Relaxed structures: Pm-3m ScPt(110) on P63/mmc AgCoO2(10-12)

5 cells of ScPt(110) on 2 of AgCoO2(10-12), with [1-1-1] along [1-210]; the film is strained by +3.2% and −4.2% in the plane and +1.3% along its normal. The learned potential PET-MAD placed the film on the substrate, for up to three pairs of terminations. DFT then relaxed up to 6 Å on each side of the interface, with the rest of the substrate held and the rest of the film rigid, and the same atoms of each slab alone.

The interface (40 Ag, 40 Co, 80 O, 25 Pt and 25 Sc atoms), relaxed in r2SCAN+rVV10:
210
Lattice="-5.7059 0 0 -2.8529 -13.2019 0 0 0 48" pbc="T T F"
Ag -5.71 -5.938 6.831
Ag -2.857 -5.938 6.831
O -5.709 -7.94 7.616
O -2.856 -7.94 7.616
O -4.278 -2.86 8.317
O -1.425 -2.86 8.317
Co -7.134 -8.306 8.703
Co -4.281 -8.306 8.703
Co -5.705 -1.779 8.796
Co -2.852 -1.779 8.796
Ag -4.283 -4.833 8.989
Ag -1.43 -4.833 8.989
O -4.278 -0.584 9.125
O -1.425 -0.584 9.125
O -5.708 -8.934 9.821
O -2.855 -8.934 9.821
O -7.133 -6.838 9.85
O -4.28 -6.838 9.85
Ag -5.707 -10.905 10.523
Ag -2.854 -10.905 10.523
O -5.704 -1.987 10.617
O -2.851 -1.987 10.617
Co -5.708 -7.414 10.976
Co -2.855 -7.414 10.976
Co -4.279 -0.797 10.98
Co -1.426 -0.797 10.98
Ag -5.708 -3.977 11.334
Ag -2.855 -3.977 11.334
O -5.704 -12.816 11.366
O -2.851 -12.816 11.366
O -7.133 -7.975 12.092
O -4.28 -7.975 12.092
O -5.705 -5.909 12.136
O -2.852 -5.909 12.136
Ag -7.134 -9.946 12.842
Ag -4.281 -9.946 12.842
O -4.278 -1.06 12.878
O -1.425 -1.06 12.878
Co -5.706 -13.074 13.257
Co -2.853 -13.074 13.257
Co -4.279 -6.473 13.257
Co -1.427 -6.473 13.257
Ag -4.279 -3.019 13.639
Ag -1.427 -3.019 13.639
O -7.132 -11.877 13.662
O -4.279 -11.877 13.662
O -5.706 -7.054 14.379
O -2.853 -7.054 14.379
O -4.279 -4.968 14.425
O -1.427 -4.968 14.425
O -5.706 -0.145 15.143
O -2.853 -0.145 15.143
Ag -5.706 -9.003 15.166
Ag -2.853 -9.003 15.166
Co -7.132 -12.15 15.548
Co -4.279 -12.15 15.548
Co -5.706 -5.549 15.548
Co -2.853 -5.549 15.548
Ag -5.706 -2.094 15.93
Ag -2.853 -2.094 15.93
O -5.706 -10.952 15.953
O -2.853 -10.952 15.953
O -4.279 -6.13 16.67
O -1.427 -6.13 16.67
O -5.706 -4.043 16.716
O -2.853 -4.043 16.716
O -7.132 -12.422 17.434
O -4.279 -12.422 17.434
Ag -7.132 -8.079 17.457
Ag -4.279 -8.079 17.457
Co -5.706 -11.225 17.839
Co -2.853 -11.225 17.839
Co -4.279 -4.624 17.839
Co -1.427 -4.624 17.839
O -7.132 -10.027 18.244
O -4.279 -10.027 18.244
Ag -4.279 -1.169 18.221
Ag -1.427 -1.169 18.221
O -5.706 -5.205 18.962
O -2.853 -5.205 18.962
O -4.279 -3.118 19.008
O -1.427 -3.118 19.008
O -5.706 -11.497 19.725
O -2.853 -11.497 19.725
Ag -5.706 -7.154 19.748
Ag -2.853 -7.154 19.748
Co -7.132 -10.3 20.13
Co -4.279 -10.3 20.13
Co -5.706 -3.699 20.13
Co -2.853 -3.699 20.13
O -5.706 -9.103 20.535
O -2.853 -9.103 20.535
Ag -5.706 -0.244 20.512
Ag -2.853 -0.244 20.512
O -4.279 -4.28 21.253
O -1.427 -4.28 21.253
O -5.706 -2.193 21.299
O -2.853 -2.193 21.299
O -7.132 -10.573 22.016
O -4.279 -10.573 22.016
Ag -4.279 -6.229 22.039
Ag -1.427 -6.229 22.039
Co -5.706 -9.375 22.421
Co -2.853 -9.375 22.421
Co -4.279 -2.774 22.421
Co -1.427 -2.774 22.421
Ag -7.132 -12.522 22.803
Ag -4.279 -12.522 22.803
O -7.132 -8.178 22.826
O -4.279 -8.178 22.826
O -5.706 -3.355 23.544
O -2.853 -3.355 23.544
O -4.279 -1.269 23.59
O -1.427 -1.269 23.59
O -5.706 -9.648 24.307
O -2.853 -9.648 24.307
Ag -5.706 -5.304 24.33
Ag -2.853 -5.304 24.33
Co -7.132 -8.45 24.712
Co -4.279 -8.45 24.712
Co -5.706 -1.85 24.712
Co -2.853 -1.85 24.712
Ag -5.666 -11.634 25.069
Ag -2.853 -11.628 25.084
O -5.71 -7.251 25.133
O -2.862 -7.25 25.127
O -4.274 -2.457 25.802
O -1.419 -2.449 25.808
O -5.681 -0.37 25.922
O -2.818 -0.373 25.916
O -7.164 -8.726 26.578
O -4.309 -8.718 26.575
Ag -4.288 -4.412 26.679
Ag -1.442 -4.397 26.667
Co -5.746 -7.559 27.02
Co -2.897 -7.546 27.008
Co -4.237 -1.024 27.013
Co -1.387 -1.018 27.041
Ag -7.064 -10.716 27.23
Ag -4.244 -10.636 27.407
O -4.332 -6.397 27.492
O -1.47 -6.373 27.467
O -5.656 -1.771 28.021
O -2.822 -1.785 28.008
O -7.015 -12.658 28.162
O -4.194 -12.688 28.214
O -5.826 -8.036 28.886
O -2.919 -7.985 28.862
Ag -5.705 -3.661 29.038
Ag -2.849 -3.624 29.105
Co -2.737 -12.047 29.165
Co -5.588 -12.084 29.297
Co -4.361 -6.853 29.403
Co -1.476 -6.784 29.375
Sc -7.349 -9.284 29.646
O -5.757 -5.667 29.803
O -2.929 -5.652 29.805
Ag -4.123 -1.175 29.905
Ag -1.228 -1.278 30.133
O -4.072 -11.322 30.372
O -7.054 -11.209 30.385
Sc -2.736 -12.428 31.584
Sc -5.428 -10.685 31.678
Sc -2.684 -5.731 31.763
Pt -6.939 -8.068 31.939
Pt -4.225 -8.121 31.868
Pt -5.439 -5.297 31.923
Pt -1.918 -3.083 32.025
Sc -4.693 -2.737 32.031
Pt -2.959 -0.184 32.144
Sc -2.869 -9.406 33.857
Pt -3.961 -12.024 34.062
Sc -4.865 -6.871 34.058
Pt -3.684 -4.267 34.107
Pt -5.772 -9.529 34.22
Sc -6.501 -4.245 34.189
Sc -2.306 -1.566 34.175
Sc -6.861 -12.1 34.278
Pt -5.192 -1.475 34.313
Pt -2.011 -6.817 34.384
Pt -7.795 -10.753 36.496
Sc -4.942 -10.753 36.496
Sc -6.653 -8.113 36.496
Pt -3.8 -8.113 36.496
Pt -5.512 -5.472 36.496
Sc -2.659 -5.472 36.496
Sc -4.371 -2.832 36.496
Pt -1.518 -2.832 36.496
Pt -3.23 -0.192 36.496
Sc -0.377 -0.192 36.496
Sc -6.948 -12.079 38.813
Sc -2.954 -9.439 38.813
Sc -4.666 -6.799 38.813
Sc -6.377 -4.158 38.813
Sc -2.383 -1.518 38.813
Pt -4.097 -12.08 38.872
Pt -5.809 -9.439 38.872
Pt -1.815 -6.799 38.872
Pt -3.527 -4.159 38.872
Pt -5.239 -1.518 38.872
Pt -7.807 -10.758 40.956
Pt -3.813 -8.118 40.956
Pt -5.524 -5.477 40.956
Pt -1.53 -2.837 40.956
Pt -3.242 -0.196 40.956
Sc -4.951 -10.759 41.156
Sc -6.662 -8.118 41.156
Sc -2.668 -5.478 41.156
Sc -4.38 -2.838 41.156
Sc -0.386 -0.197 41.156

The slab of P63/mmc AgCoO2(10-12) alone (40 Ag, 40 Co and 80 O atoms), relaxed in r2SCAN+rVV10:
160
Lattice="-5.7059 0 0 -2.8529 -13.2019 0 0 0 38.4" pbc="T T F"
Ag -5.71 -5.938 7.053
Ag -2.857 -5.938 7.053
O -5.709 -7.94 7.838
O -2.856 -7.94 7.838
O -4.278 -2.86 8.54
O -1.425 -2.86 8.54
Co -7.134 -8.306 8.926
Co -4.281 -8.306 8.926
Co -5.705 -1.779 9.018
Co -2.852 -1.779 9.018
Ag -4.283 -4.833 9.211
Ag -1.43 -4.833 9.211
O -4.278 -0.584 9.347
O -1.425 -0.584 9.347
O -5.708 -8.934 10.044
O -2.855 -8.934 10.044
O -7.133 -6.838 10.073
O -4.28 -6.838 10.073
Ag -5.707 -10.905 10.745
Ag -2.854 -10.905 10.745
O -5.704 -1.987 10.839
O -2.851 -1.987 10.839
Co -5.708 -7.414 11.198
Co -2.855 -7.414 11.198
Co -4.279 -0.797 11.202
Co -1.426 -0.797 11.202
O -5.704 -12.816 11.588
O -2.851 -12.816 11.588
Ag -5.708 -3.977 11.557
Ag -2.855 -3.977 11.557
O -7.133 -7.975 12.314
O -4.28 -7.975 12.314
O -5.705 -5.909 12.358
O -2.852 -5.909 12.358
Ag -7.134 -9.946 13.065
Ag -4.281 -9.946 13.065
O -4.278 -1.06 13.101
O -1.425 -1.06 13.101
Co -5.706 -13.074 13.479
Co -2.853 -13.074 13.479
Co -4.279 -6.473 13.479
Co -1.427 -6.473 13.479
O -7.132 -11.877 13.884
O -4.279 -11.877 13.884
Ag -4.279 -3.019 13.861
Ag -1.427 -3.019 13.861
O -5.706 -7.054 14.602
O -2.853 -7.054 14.602
O -4.279 -4.968 14.648
O -1.427 -4.968 14.648
Ag -5.706 -9.003 15.388
Ag -2.853 -9.003 15.388
O -5.706 -0.145 15.365
O -2.853 -0.145 15.365
Co -7.132 -12.15 15.77
Co -4.279 -12.15 15.77
Co -5.706 -5.549 15.77
Co -2.853 -5.549 15.77
O -5.706 -10.952 16.175
O -2.853 -10.952 16.175
Ag -5.706 -2.094 16.152
Ag -2.853 -2.094 16.152
O -4.279 -6.13 16.893
O -1.427 -6.13 16.893
O -5.706 -4.043 16.939
O -2.853 -4.043 16.939
O -7.132 -12.422 17.656
O -4.279 -12.422 17.656
Ag -7.132 -8.079 17.679
Ag -4.279 -8.079 17.679
Co -5.706 -11.225 18.061
Co -2.853 -11.225 18.061
Co -4.279 -4.624 18.061
Co -1.427 -4.624 18.061
Ag -4.279 -1.169 18.443
Ag -1.427 -1.169 18.443
O -7.132 -10.027 18.466
O -4.279 -10.027 18.466
O -5.706 -5.205 19.184
O -2.853 -5.205 19.184
O -4.279 -3.118 19.23
O -1.427 -3.118 19.23
O -5.706 -11.497 19.948
O -2.853 -11.497 19.948
Ag -5.706 -7.154 19.971
Ag -2.853 -7.154 19.971
Co -7.132 -10.3 20.352
Co -4.279 -10.3 20.352
Co -5.706 -3.699 20.352
Co -2.853 -3.699 20.352
Ag -5.706 -0.244 20.734
Ag -2.853 -0.244 20.734
O -5.706 -9.103 20.757
O -2.853 -9.103 20.757
O -4.279 -4.28 21.475
O -1.427 -4.28 21.475
O -5.706 -2.193 21.521
O -2.853 -2.193 21.521
O -7.132 -10.573 22.239
O -4.279 -10.573 22.239
Ag -4.279 -6.229 22.262
Ag -1.427 -6.229 22.262
Co -5.706 -9.375 22.643
Co -2.853 -9.375 22.643
Co -4.279 -2.774 22.643
Co -1.427 -2.774 22.643
Ag -7.132 -12.522 23.025
Ag -4.279 -12.522 23.025
O -7.132 -8.178 23.048
O -4.279 -8.178 23.048
O -5.706 -3.355 23.766
O -2.853 -3.355 23.766
O -4.279 -1.269 23.812
O -1.427 -1.269 23.812
O -5.706 -9.648 24.53
O -2.853 -9.648 24.53
Ag -5.706 -5.304 24.553
Ag -2.853 -5.304 24.553
Co -7.132 -8.45 24.935
Co -4.279 -8.45 24.935
Co -5.706 -1.85 24.935
Co -2.853 -1.85 24.935
O -5.706 -7.259 25.315
O -2.853 -7.259 25.315
Ag -5.706 -11.578 25.355
Ag -2.853 -11.578 25.355
O -4.279 -2.417 26.057
O -1.426 -2.417 26.057
O -5.706 -0.347 26.108
O -2.853 -0.347 26.108
O -7.132 -8.72 26.816
O -4.279 -8.72 26.816
Ag -4.279 -4.355 26.861
Ag -1.426 -4.355 26.861
Co -5.706 -7.533 27.21
Co -2.853 -7.533 27.21
Co -4.279 -0.92 27.22
Co -1.426 -0.92 27.22
O -4.279 -6.339 27.574
O -1.427 -6.339 27.574
Ag -7.132 -10.617 27.697
Ag -4.279 -10.617 27.697
O -5.706 -1.508 28.337
O -2.853 -1.508 28.338
O -7.132 -12.604 28.395
O -4.279 -12.604 28.395
O -5.706 -7.784 29.067
O -2.853 -7.784 29.067
Ag -5.706 -3.51 29.2
Ag -2.853 -3.51 29.2
Co -4.28 -6.57 29.38
Co -1.427 -6.57 29.38
Co -5.705 -0.075 29.487
Co -2.852 -0.075 29.487
O -5.706 -5.481 29.854
O -2.853 -5.481 29.854
O -4.279 -0.495 30.559
O -1.426 -0.495 30.559
Ag -4.279 -2.474 31.367
Ag -1.426 -2.474 31.367

The strained slab of Pm-3m ScPt(110) alone (25 Pt and 25 Sc atoms), relaxed in r2SCAN+rVV10:
50
Lattice="-5.7059 0 0 -2.8529 -13.2019 0 0 0 22.4" pbc="T T F"
Sc -4.943 -10.744 6.54
Sc -6.654 -8.104 6.54
Sc -2.66 -5.463 6.54
Sc -4.372 -2.823 6.54
Sc -0.378 -0.182 6.54
Pt -7.798 -10.743 6.743
Pt -3.804 -8.102 6.743
Pt -5.516 -5.462 6.743
Pt -1.522 -2.821 6.743
Pt -3.233 -0.181 6.743
Pt -4.087 -12.063 8.821
Pt -5.799 -9.423 8.821
Pt -1.805 -6.782 8.821
Pt -3.517 -4.142 8.821
Pt -5.229 -1.501 8.821
Sc -6.94 -12.064 8.886
Sc -2.946 -9.424 8.886
Sc -4.657 -6.784 8.886
Sc -6.369 -4.143 8.886
Sc -2.375 -1.503 8.886
Pt -7.795 -10.743 11.2
Sc -4.942 -10.743 11.2
Sc -6.654 -8.103 11.2
Pt -3.801 -8.103 11.2
Pt -5.513 -5.463 11.2
Sc -2.66 -5.463 11.2
Sc -4.372 -2.822 11.2
Pt -1.519 -2.822 11.2
Pt -3.23 -0.182 11.2
Sc -0.378 -0.182 11.2
Sc -6.949 -12.07 13.517
Sc -2.955 -9.429 13.517
Sc -4.666 -6.789 13.517
Sc -6.378 -4.149 13.517
Sc -2.384 -1.508 13.517
Pt -4.098 -12.07 13.576
Pt -5.81 -9.43 13.576
Pt -1.816 -6.789 13.576
Pt -3.527 -4.149 13.576
Pt -5.239 -1.508 13.576
Pt -7.807 -10.748 15.661
Pt -3.813 -8.108 15.661
Pt -5.525 -5.468 15.661
Pt -1.531 -2.827 15.661
Pt -3.243 -0.187 15.661
Sc -4.951 -10.749 15.86
Sc -6.663 -8.109 15.86
Sc -2.669 -5.468 15.86
Sc -4.381 -2.828 15.86
Sc -0.386 -0.188 15.86

The interface (40 Ag, 40 Co, 80 O, 25 Pt and 25 Sc atoms), relaxed in r2SCAN+rVV10:
210
Lattice="-5.7059 0 0 -2.8529 -13.2019 0 0 0 48" pbc="T T F"
O -5.707 -7.915 7.278
O -2.854 -7.915 7.278
Ag -7.136 -11.718 7.902
Ag -4.283 -11.718 7.902
O -4.279 -2.959 7.96
O -1.426 -2.959 7.96
Co -7.132 -8.297 8.297
Co -4.279 -8.297 8.297
Co -5.705 -1.872 8.395
Co -2.852 -1.872 8.395
Ag -4.281 -4.927 8.593
Ag -1.428 -4.927 8.593
O -4.278 -0.625 8.685
O -1.425 -0.625 8.685
O -5.706 -8.908 9.464
O -2.853 -8.908 9.464
O -7.131 -6.852 9.464
O -4.279 -6.852 9.464
Ag -5.708 -10.873 10.168
Ag -2.855 -10.873 10.168
O -5.705 -1.987 10.226
O -2.852 -1.987 10.226
Co -5.707 -7.412 10.597
Co -2.854 -7.412 10.597
Co -4.279 -0.798 10.584
Co -1.426 -0.798 10.584
Ag -5.708 -3.984 10.934
Ag -2.855 -3.984 10.934
O -5.705 -12.816 10.981
O -2.852 -12.816 10.981
O -7.132 -7.974 11.71
O -4.279 -7.974 11.71
O -5.705 -5.904 11.758
O -2.852 -5.904 11.758
Ag -7.134 -9.939 12.475
Ag -4.281 -9.939 12.475
O -4.278 -1.06 12.472
O -1.425 -1.06 12.472
Co -5.706 -13.074 12.869
Co -2.853 -13.074 12.869
Co -4.279 -6.473 12.869
Co -1.427 -6.473 12.869
O -7.132 -11.877 13.274
O -4.279 -11.877 13.274
Ag -4.279 -3.019 13.251
Ag -1.427 -3.019 13.251
O -5.706 -7.054 13.992
O -2.853 -7.054 13.992
O -4.279 -4.968 14.038
O -1.427 -4.968 14.038
Ag -5.706 -9.003 14.779
Ag -2.853 -9.003 14.779
O -5.706 -0.145 14.756
O -2.853 -0.145 14.756
Co -7.132 -12.15 15.161
Co -4.279 -12.15 15.161
Co -5.706 -5.549 15.161
Co -2.853 -5.549 15.161
Ag -5.706 -2.094 15.542
Ag -2.853 -2.094 15.542
O -5.706 -10.952 15.565
O -2.853 -10.952 15.565
O -4.279 -6.13 16.283
O -1.427 -6.13 16.283
O -5.706 -4.043 16.329
O -2.853 -4.043 16.329
O -7.132 -12.422 17.047
O -4.279 -12.422 17.047
Ag -7.132 -8.079 17.07
Ag -4.279 -8.079 17.07
Co -5.706 -11.225 17.452
Co -2.853 -11.225 17.452
Co -4.279 -4.624 17.452
Co -1.427 -4.624 17.452
Ag -4.279 -1.169 17.834
Ag -1.427 -1.169 17.834
O -7.132 -10.027 17.857
O -4.279 -10.027 17.857
O -5.706 -5.205 18.574
O -2.853 -5.205 18.574
O -4.279 -3.118 18.62
O -1.427 -3.118 18.62
O -5.706 -11.497 19.338
O -2.853 -11.497 19.338
Ag -5.706 -7.154 19.361
Ag -2.853 -7.154 19.361
Co -7.132 -10.3 19.743
Co -4.279 -10.3 19.743
Co -5.706 -3.699 19.743
Co -2.853 -3.699 19.743
O -5.706 -9.103 20.148
O -2.853 -9.103 20.148
Ag -5.706 -0.244 20.125
Ag -2.853 -0.244 20.125
O -4.279 -4.28 20.865
O -1.427 -4.28 20.865
O -5.706 -2.193 20.911
O -2.853 -2.193 20.911
O -7.132 -10.573 21.629
O -4.279 -10.573 21.629
Ag -4.279 -6.229 21.652
Ag -1.427 -6.229 21.652
Co -5.706 -9.375 22.034
Co -2.853 -9.375 22.034
Co -4.279 -2.774 22.034
Co -1.427 -2.774 22.034
Ag -7.132 -12.522 22.416
Ag -4.279 -12.522 22.416
O -7.132 -8.178 22.439
O -4.279 -8.178 22.439
O -5.706 -3.355 23.157
O -2.853 -3.355 23.157
O -4.279 -1.269 23.202
O -1.427 -1.269 23.202
O -5.706 -9.648 23.92
O -2.853 -9.648 23.92
Ag -5.706 -5.304 23.943
Ag -2.853 -5.304 23.943
Co -7.132 -8.45 24.325
Co -4.279 -8.45 24.325
Co -5.706 -1.85 24.325
Co -2.853 -1.85 24.325
Ag -5.696 -11.607 24.68
Ag -2.848 -11.604 24.681
O -2.853 -7.246 24.723
O -5.709 -7.25 24.78
O -4.278 -2.453 25.44
O -1.425 -2.458 25.438
O -5.7 -0.359 25.454
O -2.846 -0.36 25.455
O -7.148 -8.673 26.215
O -4.279 -8.67 26.207
Ag -4.308 -4.378 26.309
Ag -1.404 -4.389 26.303
Co -2.87 -7.487 26.642
Co -4.273 -0.931 26.564
Co -1.418 -0.935 26.564
Co -5.713 -7.52 26.677
Ag -7.104 -10.599 26.909
Ag -4.258 -10.591 26.929
O -4.331 -6.322 27.112
O -1.399 -6.34 27.108
O -7.11 -12.56 27.581
O -4.274 -12.567 27.578
O -5.699 -1.482 27.675
O -2.841 -1.46 27.719
O -2.91 -7.877 28.453
Ag -2.83 -3.429 28.524
Co -5.682 -12.981 28.745
Co -2.846 -13.024 28.675
O -5.704 -7.949 28.76
Co -1.539 -6.777 29.044
Co -4.233 -6.711 29.076
Ag -5.577 -3.072 29.205
Ag -2.788 -10.166 29.276
O -2.81 -5.424 29.35
Ag -5.633 -10.355 29.362
O -4.281 -0.398 29.843
O -5.828 -5.742 29.875
O -1.396 -0.356 29.89
Sc -5.788 -7.517 30.945
Sc -1.616 -4.812 30.924
Sc -2.94 -1.547 30.863
Sc -8.367 -12.701 31.189
Pt -2.933 -7.447 31.368
Pt -4.139 -3.942 31.512
Pt -7.061 -9.982 31.685
Pt -0.492 -2.173 31.744
Pt -5.336 -12.171 31.768
Sc -4.051 -9.853 31.753
Sc -3.679 -5.847 33.451
Pt -4.364 -0.652 33.64
Pt -4.805 -8.283 33.744
Pt -6.586 -5.896 33.685
Pt -2.517 -3.262 33.719
Sc -1.544 -0.666 33.737
Pt -3.243 -11.354 33.802
Sc -1.968 -8.459 33.752
Sc -5.388 -3.309 33.806
Sc -6.151 -11.173 33.895
Sc -8.047 -12.506 36.062
Pt -5.194 -12.506 36.062
Pt -6.906 -9.865 36.062
Sc -4.053 -9.865 36.062
Sc -5.765 -7.225 36.062
Pt -2.912 -7.225 36.062
Pt -4.624 -4.585 36.062
Sc -1.771 -4.585 36.062
Sc -3.483 -1.944 36.062
Pt -0.63 -1.944 36.062
Sc -6.059 -11.192 38.379
Pt -3.209 -11.192 38.438
Pt -4.921 -8.552 38.438
Sc -2.065 -8.551 38.379
Pt -6.632 -5.911 38.438
Sc -3.777 -5.911 38.379
Sc -5.489 -3.271 38.379
Pt -2.638 -3.271 38.438
Pt -4.35 -0.63 38.438
Sc -1.495 -0.63 38.379
Pt -5.206 -12.511 40.522
Pt -6.918 -9.87 40.522
Pt -2.924 -7.23 40.522
Pt -4.636 -4.589 40.522
Pt -0.642 -1.949 40.522
Sc -8.056 -12.511 40.721
Sc -4.062 -9.871 40.721
Sc -5.774 -7.231 40.721
Sc -1.78 -4.59 40.721
Sc -3.491 -1.95 40.721

The slab of P63/mmc AgCoO2(10-12) alone (40 Ag, 40 Co and 80 O atoms), relaxed in r2SCAN+rVV10:
160
Lattice="-5.7059 0 0 -2.8529 -13.2019 0 0 0 35.84" pbc="T T F"
O -5.707 -7.915 6.604
O -2.854 -7.915 6.604
Ag -7.136 -11.718 7.228
Ag -4.283 -11.718 7.228
O -4.279 -2.959 7.285
O -1.426 -2.959 7.285
Co -7.132 -8.297 7.623
Co -4.279 -8.297 7.623
Co -5.705 -1.872 7.721
Co -2.852 -1.872 7.721
Ag -4.281 -4.927 7.918
Ag -1.428 -4.927 7.918
O -4.278 -0.625 8.011
O -1.425 -0.625 8.011
O -5.706 -8.908 8.79
O -2.853 -8.908 8.79
O -7.131 -6.852 8.79
O -4.279 -6.852 8.79
Ag -5.708 -10.873 9.494
Ag -2.855 -10.873 9.494
O -5.705 -1.987 9.552
O -2.852 -1.987 9.552
Co -5.707 -7.412 9.922
Co -2.854 -7.412 9.922
Co -4.279 -0.798 9.91
Co -1.426 -0.798 9.91
O -5.705 -12.816 10.306
O -2.852 -12.816 10.306
Ag -5.708 -3.984 10.26
Ag -2.855 -3.984 10.26
O -7.132 -7.974 11.036
O -4.279 -7.974 11.036
O -5.705 -5.904 11.084
O -2.852 -5.904 11.084
Ag -7.134 -9.939 11.8
Ag -4.281 -9.939 11.8
O -4.278 -1.06 11.798
O -1.425 -1.06 11.798
Co -5.706 -13.074 12.195
Co -2.853 -13.074 12.195
Co -4.279 -6.473 12.195
Co -1.427 -6.473 12.195
O -7.132 -11.877 12.6
O -4.279 -11.877 12.6
Ag -4.279 -3.019 12.577
Ag -1.427 -3.019 12.577
O -5.706 -7.054 13.318
O -2.853 -7.054 13.318
O -4.279 -4.968 13.364
O -1.427 -4.968 13.364
Ag -5.706 -9.003 14.104
Ag -2.853 -9.003 14.104
O -5.706 -0.145 14.081
O -2.853 -0.145 14.081
Co -7.132 -12.15 14.486
Co -4.279 -12.15 14.486
Co -5.706 -5.549 14.486
Co -2.853 -5.549 14.486
O -5.706 -10.952 14.891
O -2.853 -10.952 14.891
Ag -5.706 -2.094 14.868
Ag -2.853 -2.094 14.868
O -4.279 -6.13 15.609
O -1.427 -6.13 15.609
O -5.706 -4.043 15.655
O -2.853 -4.043 15.655
O -7.132 -12.422 16.372
O -4.279 -12.422 16.372
Ag -7.132 -8.079 16.395
Ag -4.279 -8.079 16.395
Co -5.706 -11.225 16.777
Co -2.853 -11.225 16.777
Co -4.279 -4.624 16.777
Co -1.427 -4.624 16.777
O -7.132 -10.027 17.182
O -4.279 -10.027 17.182
Ag -4.279 -1.169 17.159
Ag -1.427 -1.169 17.159
O -5.706 -5.205 17.9
O -2.853 -5.205 17.9
O -4.279 -3.118 17.946
O -1.427 -3.118 17.946
O -5.706 -11.497 18.664
O -2.853 -11.497 18.664
Ag -5.706 -7.154 18.687
Ag -2.853 -7.154 18.687
Co -7.132 -10.3 19.068
Co -4.279 -10.3 19.068
Co -5.706 -3.699 19.068
Co -2.853 -3.699 19.068
O -5.706 -9.103 19.473
O -2.853 -9.103 19.473
Ag -5.706 -0.244 19.45
Ag -2.853 -0.244 19.45
O -4.279 -4.28 20.191
O -1.427 -4.28 20.191
O -5.706 -2.193 20.237
O -2.853 -2.193 20.237
O -7.132 -10.573 20.955
O -4.279 -10.573 20.955
Ag -4.279 -6.229 20.978
Ag -1.427 -6.229 20.978
Co -5.706 -9.375 21.36
Co -2.853 -9.375 21.36
Co -4.279 -2.774 21.36
Co -1.427 -2.774 21.36
Ag -7.132 -12.522 21.741
Ag -4.279 -12.522 21.741
O -7.132 -8.178 21.764
O -4.279 -8.178 21.764
O -5.706 -3.355 22.482
O -2.853 -3.355 22.482
O -4.279 -1.269 22.528
O -1.427 -1.269 22.528
O -5.706 -9.648 23.246
O -2.853 -9.648 23.246
Ag -5.706 -5.304 23.269
Ag -2.853 -5.304 23.269
Co -7.132 -8.45 23.651
Co -4.279 -8.45 23.651
Co -5.706 -1.85 23.651
Co -2.853 -1.85 23.651
Ag -5.706 -11.603 24.021
Ag -2.853 -11.603 24.021
O -5.706 -7.262 24.057
O -2.853 -7.262 24.057
O -4.279 -2.424 24.77
O -1.426 -2.424 24.77
O -5.706 -0.353 24.807
O -2.853 -0.353 24.807
O -7.132 -8.722 25.537
O -4.279 -8.722 25.537
Ag -4.279 -4.348 25.611
Ag -1.426 -4.348 25.611
Co -5.706 -7.543 25.943
Co -2.853 -7.543 25.943
Co -4.279 -0.906 25.932
Co -1.426 -0.906 25.932
Ag -7.132 -10.659 26.291
Ag -4.279 -10.659 26.291
O -4.28 -6.358 26.302
O -1.427 -6.358 26.302
O -7.132 -12.59 27.023
O -4.279 -12.59 27.023
O -5.706 -1.435 27.082
O -2.853 -1.435 27.082
O -5.706 -7.763 27.847
O -2.853 -7.763 27.847
Ag -5.706 -3.381 27.944
Ag -2.853 -3.381 27.944
Co -4.279 -6.502 28.119
Co -1.427 -6.502 28.119
Co -5.706 -13.136 28.218
Co -2.853 -13.136 28.218
O -5.706 -5.386 28.502
O -2.853 -5.386 28.502
Ag -5.705 -9.902 28.578
Ag -2.852 -9.902 28.578
O -4.279 -0.228 29.258
O -1.427 -0.228 29.257
